Relaxed structures from a DFT study of these cases:
- P in place of one Si atom in the top plane of the Mo/Si-terminated tetragonal MoSi2(110) surface
- P in place of one Si atom 2.3 Å below the Mo/Si-terminated tetragonal MoSi2(110) surface
- P in place of one Si atom 4.5 Å below the Mo/Si-terminated tetragonal MoSi2(110) surface

They can include metastable forms, forms that only their symmetry keeps from distorting, and reference structures, such as a clean host or a free molecule. Many lattices were held, and may come from another functional. Learned potentials proposed many of the starting structures, and made any amorphous part.

A slab (18 Mo, 1 P and 35 Si atoms), relaxed in rev-vdW-DF2 with the first 18 atoms held:
54
Lattice="7.8727 0 0 -3.9298 6.8142 0 0 0 24.9" pbc="T T F"
Si -0.647 1.121 5.5
Mo 1.969 1.136 5.5
Si 4.585 1.15 5.5
Mo -1.965 3.407 5.5
Si 0.651 3.421 5.5
Si 3.292 3.393 5.5
Si -3.283 5.693 5.5
Si -0.642 5.664 5.5
Mo 1.974 5.678 5.5
Mo 0 0 7.773
Si 2.616 0.014 7.773
Si -1.318 2.286 7.773
Si 1.322 2.257 7.773
Mo 3.938 2.271 7.773
Si -2.612 4.529 7.773
Mo 0.004 4.543 7.773
Si 2.62 4.557 7.773
Si 1.327 6.8 7.773
Si -0.649 1.125 10.047
Mo 1.969 1.135 10.038
Si 4.587 1.146 10.048
Mo -1.965 3.407 10.038
Si 0.653 3.418 10.048
Si 3.29 3.396 10.049
Si -3.281 5.689 10.048
Si -0.644 5.667 10.049
Mo 1.974 5.678 10.038
Mo 0 0 12.309
Si 2.619 0.009 12.32
Si -1.313 2.276 12.317
Si 1.319 2.265 12.322
Mo 3.94 2.271 12.308
Si -2.614 4.532 12.319
Mo 0.003 4.541 12.308
Si 2.623 4.551 12.32
Si 1.321 6.807 12.322
Si -0.64 1.108 14.613
Mo 1.971 1.14 14.565
Si 4.589 1.156 14.616
Mo -1.972 3.419 14.572
Si 0.644 3.421 14.616
Si 3.282 3.399 14.604
Si -3.28 5.686 14.595
Si -0.643 5.675 14.605
Mo 1.969 5.679 14.565
Mo 3.979 2.321 16.749
Mo -0.06 4.533 16.749
Si -1.281 2.221 16.842
P -2.575 4.463 16.846
Mo -3.897 6.757 16.756
Si 2.64 0.077 16.9
Si 1.346 2.231 16.891
Si 2.553 4.567 16.9
Si 1.338 6.767 16.891

A slab (18 Mo, 1 P and 35 Si atoms), relaxed in rev-vdW-DF2 with the first 18 atoms held:
54
Lattice="7.8727 0 0 -3.9298 6.8142 0 0 0 24.9" pbc="T T F"
Si -0.647 1.121 5.5
Mo 1.969 1.136 5.5
Si 4.585 1.15 5.5
Mo -1.965 3.407 5.5
Si 0.651 3.421 5.5
Si 3.292 3.393 5.5
Si -3.283 5.693 5.5
Si -0.642 5.664 5.5
Mo 1.974 5.678 5.5
Mo 0 0 7.773
Si 2.616 0.014 7.773
Si -1.318 2.286 7.773
Si 1.322 2.257 7.773
Mo 3.938 2.271 7.773
Si -2.612 4.529 7.773
Mo 0.004 4.543 7.773
Si 2.62 4.557 7.773
Si 1.327 6.8 7.773
Si -0.648 1.125 10.047
Mo 1.969 1.137 10.039
Si 4.587 1.147 10.045
Mo -1.963 3.407 10.042
Si 0.653 3.419 10.047
Si 3.289 3.396 10.047
Si -3.282 5.69 10.045
Si -0.642 5.664 10.045
Mo 1.973 5.677 10.042
Si 2.617 0.012 12.294
Si -1.313 2.283 12.323
Si 1.321 2.26 12.323
Mo 3.938 2.269 12.311
Si 5.248 4.533 12.315
Mo -0.002 4.553 12.332
Si 2.621 4.551 12.323
Mo -3.928 6.813 12.312
Si 1.33 6.813 12.315
Mo 1.986 1.107 14.558
Si 7.227 1.113 14.613
Si 4.6 1.165 14.617
Mo -1.951 3.434 14.556
Si 0.679 3.372 14.607
Si 3.298 3.388 14.613
P -0.624 5.633 14.608
Mo 1.943 5.68 14.556
Si 4.569 5.687 14.617
Mo -0.006 4.561 16.697
Mo 3.941 2.271 16.752
Mo 3.941 6.812 16.752
Si 2.595 0.05 16.918
Si 1.334 2.237 16.879
Si -1.324 2.322 16.884
Si 5.259 4.51 16.896
Si 2.592 4.579 16.884
Si 1.343 6.792 16.896

A slab (18 Mo, 1 P and 35 Si atoms), relaxed in rev-vdW-DF2 with the first 18 atoms held:
54
Lattice="7.8727 0 0 -3.9298 6.8142 0 0 0 24.9" pbc="T T F"
Si -0.647 1.121 5.5
Mo 1.969 1.136 5.5
Si 4.585 1.15 5.5
Mo -1.965 3.407 5.5
Si 0.651 3.421 5.5
Si 3.292 3.393 5.5
Si -3.283 5.693 5.5
Si -0.642 5.664 5.5
Mo 1.974 5.678 5.5
Mo 0 0 7.773
Si 2.616 0.014 7.773
Si -1.318 2.286 7.773
Si 1.322 2.257 7.773
Mo 3.938 2.271 7.773
Si -2.612 4.529 7.773
Mo 0.004 4.543 7.773
Si 2.62 4.557 7.773
Si 1.327 6.8 7.773
Si -0.642 1.132 10.039
Mo 1.97 1.134 10.043
Si 4.585 1.151 10.025
Mo -1.964 3.405 10.043
Si 0.655 3.422 10.048
Si 3.293 3.391 10.048
Si -0.654 5.665 10.039
Si 4.587 5.69 10.048
Mo 1.967 5.691 10.067
Si 2.599 0 12.322
Mo 3.955 2.243 12.303
Si -1.297 2.294 12.322
Si 1.322 2.257 12.322
Si -2.611 4.529 12.322
Si 2.652 4.503 12.324
Mo 0.021 4.568 12.301
P 1.342 6.774 12.32
Mo 3.913 6.812 12.301
Mo 1.973 1.135 14.55
Mo 5.907 3.404 14.55
Mo 1.965 5.693 14.518
Si -0.641 1.126 14.624
Si 4.582 1.156 14.637
Si 0.652 3.426 14.615
Si 3.294 3.388 14.618
Si -0.649 5.662 14.624
Si 4.585 5.694 14.615
Mo 3.936 2.275 16.763
Mo 0.01 4.544 16.751
Mo 3.939 6.81 16.751
Si 2.603 0.036 16.884
Si 1.331 2.235 16.881
Si -1.331 2.308 16.884
Si -2.597 4.51 16.881
Si 2.609 4.576 16.879
Si 1.341 6.775 16.878
